Relaxed point defects in Nb2O5 (C2/m)

Each is one defect in a periodic cell, named by the atoms that it adds and removes. Nearby atoms may have rearranged, and its site needn't be the most stable one. Unless it was free, the lattice is the bulk crystal's, which may come from another functional.

Nb in place of one O atom (Nb49O119, charge +6, atomic moments summing to 0.8 μB), loosely relaxed in r2SCAN:
168
Lattice="0 11.399 0 -14.3758 5.6995 0.057 4.2553 5.6995 14.4788" pbc="T T T"
O -1.635 3.639 0.034
O -6.062 3.844 0.034
O -1.847 7.882 0.096
O -12.717 9.54 0.067
O -8.262 9.479 0.128
O -8.263 13.3 0.13
O -12.767 13.406 0.07
O -8.164 5.777 0.165
Nb -6.016 11.568 1.726
Nb -1.86 3.741 1.846
O -3.919 3.804 1.765
Nb -5.796 7.614 1.773
Nb -1.851 11.451 1.813
Nb -5.71 3.881 1.88
O -10.409 5.848 1.856
O -2.127 5.752 1.939
Nb -1.931 7.555 1.94
O -4.074 11.185 1.929
O -10.469 13.365 1.902
Nb -12.508 17.195 1.909
Nb -8.632 5.765 2.018
O -3.914 8.247 2.005
O -10.431 9.51 1.957
Nb -8.649 9.53 2.005
Nb -12.549 9.611 1.973
Nb -12.596 13.436 1.967
Nb -8.692 13.413 1.993
O -12.386 7.659 2.144
O -7.876 7.66 2.136
O -6.123 9.556 2.1
O -8.053 11.432 2.081
O -12.369 11.489 2.109
O -6.258 13.385 2.161
O -12.23 15.275 2.153
O -8.067 15.282 2.16
O -6.087 5.787 2.269
O -0.052 11.339 2.261
O -2.154 13.218 2.294
O -0.056 3.853 2.37
O -0.128 7.869 2.36
O -2.289 9.973 3.126
Nb -4.244 9.819 3.396
O -5.722 11.138 3.902
O -2.291 3.888 4.037
O -8.484 5.813 4.048
O -8.427 9.506 4.049
O -8.463 13.254 4.022
O -5.593 15.182 3.994
O -2.386 7.538 4.109
O -5.269 8.154 4.125
O -12.27 9.551 4.099
O -12.263 13.306 4.078
O -12.204 17.138 4.05
O -3.709 10.858 5.173
O -0.149 11.294 5.514
Nb -1.96 3.753 5.767
O -6.241 5.762 5.804
Nb -1.899 7.503 5.834
O -0.028 7.506 5.848
Nb -8.575 13.288 5.844
Nb -5.758 15.2 5.77
Nb -12.425 17.084 5.806
O -0.069 3.723 5.913
Nb -5.733 7.626 5.899
Nb -12.474 9.482 5.866
Nb -8.598 9.509 5.87
Nb -5.706 11.37 5.858
O -6.182 13.24 5.884
Nb -12.429 13.283 5.851
Nb -8.593 17.11 5.867
Nb -1.911 11.257 5.984
O -10.375 9.454 6.117
O -6.281 9.528 6.115
O -10.351 13.307 6.11
O -7.963 15.203 6.145
O -10.38 17.052 6.108
O -7.997 7.611 6.23
O -8 11.404 6.238
O -2.066 13.177 6.339
O -12.281 11.375 6.426
O -12.352 15.19 6.392
O -3.996 15.171 6.43
O -12.344 18.953 6.384
O -1.98 5.637 6.472
O -3.977 7.577 6.517
O -1.889 9.383 6.535
O -8.093 17.094 8.038
O -6.067 7.595 8.089
O 2.188 7.594 8.115
O -8.147 9.502 8.105
O -2.057 11.335 8.076
O -6.042 11.397 8.073
O 2.147 11.369 8.095
O -8.1 13.312 8.051
O -6.083 15.185 8.083
O 2.19 3.762 8.155
O -2.09 15.127 8.271
O 0.271 5.663 8.403
O -2.073 7.539 8.387
O 0.249 13.249 8.376
O 0.269 9.459 8.462
O -3.808 13.202 8.527
Nb -1.499 5.626 8.631
Nb 2.375 5.684 8.642
O -3.796 9.503 8.594
O -10.066 11.415 8.636
Nb -1.522 13.265 8.609
O -10.066 15.204 8.612
O -3.822 17.052 8.603
O -10.077 18.942 8.615
Nb -1.498 9.421 8.731
Nb 2.38 9.491 8.663
Nb -8.164 11.415 8.714
Nb 2.363 13.253 8.691
Nb -8.147 15.207 8.727
Nb -8.175 18.999 8.728
Nb -4.308 7.556 8.815
Nb -4.332 15.149 8.772
Nb -4.368 11.359 8.92
O 2.139 5.746 10.429
O -7.783 11.444 10.445
O -1.715 13.168 10.414
O -1.694 16.98 10.447
O 2.157 9.54 10.461
O -1.706 9.611 10.516
O 2.164 13.173 10.469
O -7.82 15.239 10.46
O -7.843 18.99 10.464
O -4.502 7.597 10.592
O -4.464 15.117 10.559
O -4.647 11.403 10.67
O -10.113 11.383 12.241
O -10.113 15.231 12.208
O -8.013 9.534 12.322
O -8.054 13.334 12.349
O -10.143 19.038 12.275
O -2.086 7.61 12.365
O -2.099 11.394 12.448
Nb -1.521 13.275 12.426
O 0.262 13.252 12.441
O 2.059 15.206 12.361
O -8.055 17.144 12.398
Nb -1.52 17.105 12.417
Nb 2.403 5.736 12.466
O 2.151 7.602 12.549
O -3.88 9.505 12.535
Nb 2.405 9.552 12.501
O -3.826 13.292 12.513
O -2.053 15.174 12.452
O -3.852 17.089 12.486
O 0.257 17.142 12.515
Nb -1.519 9.497 12.588
O 0.271 9.499 12.572
Nb -8.215 11.477 12.606
Nb 2.381 13.369 12.587
Nb -8.24 15.283 12.649
Nb -8.252 19.087 12.645
O 2.157 11.412 12.748
Nb -4.374 15.193 12.711
Nb -4.392 18.997 12.728
Nb -4.38 11.401 12.797
O -6.168 15.2 12.819
O -6.185 18.995 12.863
O -6.175 11.423 12.978
O -1.774 17.189 14.407
O -8.482 11.441 14.513
O -1.581 13.221 14.467
O 2.423 16.912 14.473
